Relaxed structures: P4/nmm TaMoN(001) on C2/m Sc2Si2O7(010)

6 cells of TaMoN(001) on 2 of Sc2Si2O7(010), with [1-20] along [101]; the film is strained by +3.9% and +1.1% in the plane and −1.4% along its normal. The learned potential PET-MAD placed the film on the substrate, for up to three pairs of terminations. DFT then relaxed up to 6 Å on each side of the interface, with the rest of the substrate held and the rest of the film rigid, and the same atoms of each slab alone.

The interface (24 Mo, 24 N, 70 O, 20 Sc, 20 Si and 24 Ta atoms), relaxed in r2SCAN+rVV10:
182
Lattice="3.2479 6.3531 0 -6.1141 6.3531 0 0 0 50.4" pbc="T T F"
O 0.714 1.758 7.569
Sc -0.717 3.176 7.65
O -2.15 4.596 7.566
O -0.719 8.111 7.569
Sc -2.15 9.529 7.65
O -3.583 10.949 7.566
O -3.774 6.353 8.757
O 0.907 6.353 8.757
Si -2.99 4.953 8.895
Si 1.691 4.953 8.895
Si -4.556 7.753 8.895
Si 0.125 7.753 8.895
O -1.839 2.424 9.096
O 0.405 3.931 9.097
O -3.272 8.777 9.096
O -1.029 10.284 9.097
O 0.653 1.441 10.269
O -2.086 4.913 10.269
O -0.78 7.794 10.269
O -3.519 11.266 10.269
Sc -0.717 3.177 10.675
Sc -2.15 9.531 10.675
Sc 0 0.001 11.605
Sc -1.433 6.354 11.605
O -1.366 1.674 11.921
O -0.069 4.68 11.922
O -2.799 8.027 11.921
O -1.502 11.034 11.922
O -3.057 3.177 13.249
O 1.624 3.177 13.249
Si -3.807 4.601 13.249
Si 0.874 4.601 13.249
O -2.588 5.679 13.249
O 2.093 5.679 13.249
O -4.959 7.027 13.249
O -0.278 7.027 13.249
Si -3.74 8.105 13.249
Si 0.941 8.105 13.249
O -1.378 1.675 14.589
O -0.055 4.678 14.589
O -2.812 8.028 14.589
O -1.488 11.031 14.589
Sc 0 0 14.869
Sc -1.433 6.353 14.869
Sc -0.717 3.177 15.877
Sc -2.15 9.53 15.877
O 0.662 1.502 16.157
O -2.095 4.851 16.157
O -0.771 7.855 16.157
O -3.528 11.204 16.157
O -1.872 2.503 17.497
O 0.439 3.85 17.497
Si -3.024 4.929 17.497
Si 1.657 4.929 17.497
O -3.774 6.353 17.497
O 0.907 6.353 17.497
Si -4.523 7.778 17.497
Si 0.158 7.778 17.497
O -3.305 8.856 17.497
O -0.994 10.203 17.497
O 0.662 1.502 18.837
O -2.095 4.851 18.837
O -0.771 7.855 18.837
O -3.528 11.204 18.837
Sc -0.717 3.177 19.117
Sc -2.15 9.53 19.117
Sc 0 0 20.126
Sc -1.433 6.353 20.126
O -1.378 1.675 20.405
O -0.055 4.678 20.405
O -2.812 8.028 20.405
O -1.488 11.031 20.405
O -3.057 3.177 21.745
O 1.624 3.177 21.745
Si -3.807 4.601 21.745
Si 0.874 4.601 21.745
O -2.588 5.679 21.745
O 2.093 5.679 21.745
O -4.959 7.027 21.745
O -0.278 7.027 21.745
Si -3.74 8.105 21.745
Si 0.941 8.105 21.745
O -1.353 1.688 23.067
O -0.053 4.71 23.077
O -2.813 7.997 23.077
O -1.513 11.018 23.067
Sc 0 0 23.391
Sc -1.433 6.353 23.378
Sc -0.632 3.206 24.32
Sc -2.235 9.501 24.32
O 0.617 1.57 24.689
O -3.484 11.136 24.69
O -2.098 5.015 24.767
O -0.769 7.691 24.767
O -1.859 2.565 25.753
O -1.008 10.141 25.753
Si -3.184 4.99 25.974
Si 0.317 7.716 25.974
O 0.474 4.013 26.062
Si 1.839 4.926 26.128
O -4.126 6.28 26.069
O 1.259 6.426 26.07
Si -4.706 7.78 26.128
O -3.341 8.693 26.062
O 0.389 1.652 27.392
Sc -0.933 3.308 27.382
O -2.53 4.706 27.434
O -0.337 8 27.434
Sc -1.934 9.398 27.382
O -3.256 11.054 27.392
N -1.429 3.156 29.402
N -4.521 6.307 29.388
N -1.434 6.353 29.444
N 1.653 6.398 29.388
N -1.44 9.55 29.402
N 1.623 3.176 29.459
Ta 0.115 1.508 29.629
Ta -2.947 4.847 29.617
Ta 0.079 7.859 29.617
Ta -2.983 11.197 29.629
Ta 0.173 4.854 29.825
Ta -3.042 7.852 29.825
Mo -1.509 3.156 31.501
Mo -4.565 6.328 31.549
Mo 1.697 6.378 31.549
Mo -1.359 9.55 31.501
Mo 1.623 3.176 31.579
Mo -1.434 6.353 31.58
Mo 0.025 1.585 33.006
Mo -3.031 4.753 33.004
Mo 0.087 4.758 33.003
Mo -2.955 7.948 33.003
Mo 0.162 7.953 33.004
Mo -2.894 11.121 33.006
Ta -1.498 3.176 34.829
Ta 1.623 3.176 34.829
Ta -4.555 6.353 34.829
Ta -1.434 6.353 34.829
Ta 1.687 6.353 34.829
Ta -1.371 9.529 34.829
N 0.031 1.588 35.163
N -3.026 4.764 35.163
N 0.094 4.764 35.163
N -2.963 7.941 35.163
N 0.158 7.941 35.163
N -2.899 11.117 35.163
N -1.497 3.176 37.048
N 1.623 3.176 37.048
N -4.554 6.353 37.048
N -1.434 6.353 37.048
N 1.687 6.353 37.048
N -1.37 9.53 37.048
Ta 0.031 1.588 37.383
Ta -3.026 4.764 37.383
Ta 0.095 4.764 37.383
Ta -2.962 7.941 37.383
Ta 0.158 7.941 37.383
Ta -2.899 11.117 37.383
Mo -1.504 3.171 39.204
Mo 1.617 3.171 39.204
Mo -4.561 6.348 39.204
Mo -1.44 6.348 39.204
Mo 1.681 6.348 39.204
Mo -1.376 9.524 39.204
Mo 0.027 1.583 40.661
Mo -3.03 4.76 40.661
Mo 0.091 4.76 40.661
Mo -2.966 7.936 40.661
Mo 0.154 7.936 40.661
Mo -2.903 11.113 40.661
Ta -1.501 3.169 42.457
Ta 1.62 3.169 42.457
Ta -4.558 6.346 42.457
Ta -1.437 6.346 42.457
Ta 1.684 6.345 42.457
Ta -1.373 9.522 42.457
N 0.027 1.581 42.823
N -3.03 4.758 42.823
N 0.091 4.758 42.823
N -2.966 7.934 42.823
N 0.154 7.934 42.823
N -2.903 11.111 42.823

The strained slab of P4/nmm TaMoN(001) alone (24 Mo, 24 N and 24 Ta atoms), relaxed in r2SCAN+rVV10:
72
Lattice="3.2479 6.3531 0 -6.1141 6.3531 0 0 0 26.88" pbc="T T F"
N -1.5 3.178 6.709
N 1.621 3.178 6.709
N -4.557 6.354 6.709
N -1.436 6.354 6.709
N 1.685 6.354 6.709
N -1.372 9.531 6.709
Ta 0.03 1.59 7.094
Ta -3.027 4.766 7.094
Ta 0.093 4.766 7.094
Ta -2.964 7.943 7.094
Ta 0.157 7.943 7.094
Ta -2.9 11.12 7.094
Mo -1.5 3.178 8.877
Mo 1.621 3.178 8.877
Mo -4.557 6.355 8.877
Mo -1.436 6.354 8.877
Mo 1.684 6.354 8.877
Mo -1.373 9.531 8.877
Mo 0.029 1.59 10.344
Mo -3.028 4.767 10.344
Mo 0.092 4.767 10.344
Mo -2.965 7.943 10.344
Mo 0.156 7.943 10.344
Mo -2.901 11.12 10.344
Ta -1.5 3.179 12.164
Ta 1.621 3.179 12.164
Ta -4.557 6.356 12.164
Ta -1.436 6.356 12.164
Ta 1.685 6.356 12.164
Ta -1.373 9.532 12.164
N 0.029 1.591 12.497
N -3.028 4.768 12.497
N 0.092 4.768 12.497
N -2.965 7.944 12.497
N 0.156 7.944 12.497
N -2.901 11.121 12.497
N -1.499 3.179 14.383
N 1.621 3.179 14.383
N -4.556 6.356 14.383
N -1.436 6.356 14.383
N 1.685 6.356 14.383
N -1.372 9.533 14.383
Ta 0.029 1.591 14.718
Ta -3.028 4.767 14.718
Ta 0.093 4.767 14.718
Ta -2.964 7.944 14.718
Ta 0.156 7.944 14.718
Ta -2.901 11.12 14.718
Mo -1.505 3.175 16.539
Mo 1.615 3.174 16.539
Mo -4.563 6.351 16.539
Mo -1.442 6.351 16.539
Mo 1.679 6.351 16.539
Mo -1.378 9.528 16.539
Mo 0.025 1.586 17.996
Mo -3.032 4.763 17.996
Mo 0.089 4.763 17.996
Mo -2.968 7.939 17.996
Mo 0.152 7.939 17.996
Mo -2.905 11.116 17.996
Ta -1.503 3.172 19.791
Ta 1.618 3.172 19.791
Ta -4.56 6.349 19.791
Ta -1.439 6.349 19.791
Ta 1.682 6.349 19.791
Ta -1.375 9.525 19.791
N 0.025 1.584 20.158
N -3.032 4.761 20.158
N 0.089 4.761 20.158
N -2.968 7.937 20.158
N 0.152 7.937 20.158
N -2.905 11.114 20.158
